Relaxed structures: Pm-3n Mo3Ga(100) on I41md NbP(001)

1 cell of Mo3Ga(100) on 2 of NbP(001), with [001] along [1-10]; the film is strained by −4.5% and −4.5% in the plane and +2.5% along its normal. The learned potential PET-MAD placed the film on the substrate, for up to three pairs of terminations. DFT then relaxed up to 6 Å on each side of the interface, with the rest of the substrate held and the rest of the film rigid, and the same atoms of each slab alone.

The interface (5 Ga, 15 Mo, 10 Nb and 10 P atoms), relaxed in r2SCAN+rVV10:
40
Lattice="3.3343 3.3343 0 -3.3343 3.3343 0 0 0 38.4" pbc="T T F"
P -1.666 4.993 6.561
P 1.668 4.993 6.561
Nb 0.003 3.326 7.443
Nb 0.003 6.66 7.443
P 0.002 1.66 9.38
P 0.002 4.994 9.38
Nb -1.666 3.328 10.346
Nb 1.668 3.328 10.346
P 0 0 12.236
P 0 3.334 12.236
Nb -1.667 1.667 13.179
Nb 1.667 1.667 13.179
P -1.665 3.335 15.082
P 1.663 3.333 15.082
Nb 0.006 1.664 16.032
Nb -0.008 5.005 16.032
P -1.667 5.001 17.923
P 1.666 4.999 17.941
Nb -3.334 3.334 18.826
Nb -0.004 3.331 18.919
Mo 1.682 1.682 20.436
Mo -0.816 0.855 21.667
Mo -2.481 2.52 21.667
Ga 0.018 3.354 21.698
Mo 1.686 1.687 22.971
Ga 0.019 0.02 24.209
Mo -0.81 2.526 24.228
Mo 0.848 4.183 24.228
Mo 1.686 1.687 25.483
Mo -0.811 0.849 26.765
Mo -2.485 2.525 26.766
Ga 0.018 3.355 26.766
Mo 1.685 1.687 28.028
Ga 0.018 0.021 29.211
Mo -0.804 2.534 29.282
Mo 0.839 4.175 29.282
Mo 1.684 1.689 30.641
Mo -0.797 0.835 31.601
Mo -2.499 2.538 31.595
Ga 0.018 3.355 31.971

The strained slab of Pm-3n Mo3Ga(100) alone (5 Ga and 15 Mo atoms), relaxed in r2SCAN+rVV10:
20
Lattice="3.3343 3.3343 0 -3.3343 3.3343 0 0 0 25.6" pbc="T T F"
Mo 1.68 1.682 7.084
Ga 0.012 3.349 8.059
Mo -0.815 0.841 8.245
Mo -2.497 2.523 8.238
Mo 1.68 1.681 9.456
Mo -0.812 2.524 10.717
Mo 0.837 4.173 10.717
Ga 0.013 0.014 10.75
Mo 1.679 1.682 12.022
Mo -0.818 0.843 13.274
Mo -2.492 2.519 13.275
Ga 0.012 3.349 13.275
Mo 1.679 1.682 14.537
Ga 0.011 0.015 15.721
Mo -0.811 2.529 15.791
Mo 0.832 4.17 15.791
Mo 1.677 1.683 17.15
Mo -0.803 0.829 18.111
Mo -2.506 2.533 18.104
Ga 0.011 3.35 18.481

The interface (5 Ga, 15 Mo, 10 Nb and 10 P atoms), relaxed in r2SCAN+rVV10:
40
Lattice="3.3343 3.3343 0 -3.3343 3.3343 0 0 0 40.32" pbc="T T F"
P -1.666 4.993 7.396
P 1.668 4.993 7.396
Nb 0.003 3.326 8.279
Nb 0.003 6.66 8.279
P 0.002 1.66 10.215
P 0.002 4.994 10.215
Nb -1.666 3.328 11.181
Nb 1.668 3.328 11.181
P 0 0 13.071
P 0 3.334 13.071
Nb -1.667 1.667 14.014
Nb 1.667 1.667 14.014
P -1.664 3.342 15.912
P 1.66 3.327 15.912
Nb -0.027 1.662 16.852
Nb 0.024 5.007 16.852
P 1.665 1.668 18.722
P 1.665 5.002 18.85
Nb -0.003 3.335 19.508
Nb 3.332 3.335 19.848
Ga 1.664 1.669 21.601
Mo -0.848 2.49 21.889
Mo 0.84 4.181 21.889
Mo 3.33 3.337 22.913
Mo 0.835 2.495 24.292
Mo -0.844 4.178 24.286
Ga 1.662 5.004 24.344
Mo 3.329 3.336 25.543
Ga 1.662 1.669 26.832
Mo -0.842 2.499 26.832
Mo 0.832 4.174 26.831
Mo 3.329 3.336 28.075
Ga -1.669 1.671 29.32
Mo 0.837 2.497 29.349
Mo -0.842 4.176 29.349
Mo -0.003 0.002 30.63
Mo -0.849 2.494 31.809
Mo 0.839 4.183 31.801
Ga 1.662 1.671 31.978
Mo -3.332 3.333 32.99

The strained slab of Pm-3n Mo3Ga(100) alone (5 Ga and 15 Mo atoms), relaxed in r2SCAN+rVV10:
20
Lattice="3.3343 3.3343 0 -3.3343 3.3343 0 0 0 25.6" pbc="T T F"
Ga 1.658 1.671 7.061
Mo -0.85 2.497 7.42
Mo 0.829 4.176 7.422
Mo 3.325 3.338 8.383
Mo 0.835 2.493 9.771
Mo -0.854 4.182 9.771
Ga 1.658 5.005 9.829
Mo 3.325 3.338 11.036
Ga 1.657 1.67 12.323
Mo -0.847 2.5 12.324
Mo 0.827 4.175 12.322
Mo 3.325 3.337 13.566
Mo 0.832 2.498 14.84
Mo -0.847 4.178 14.84
Ga 1.661 5.006 14.811
Mo 3.326 3.338 16.121
Mo -0.853 2.495 17.3
Mo 0.834 4.184 17.292
Ga 1.657 1.672 17.469
Mo 3.332 3.335 18.481
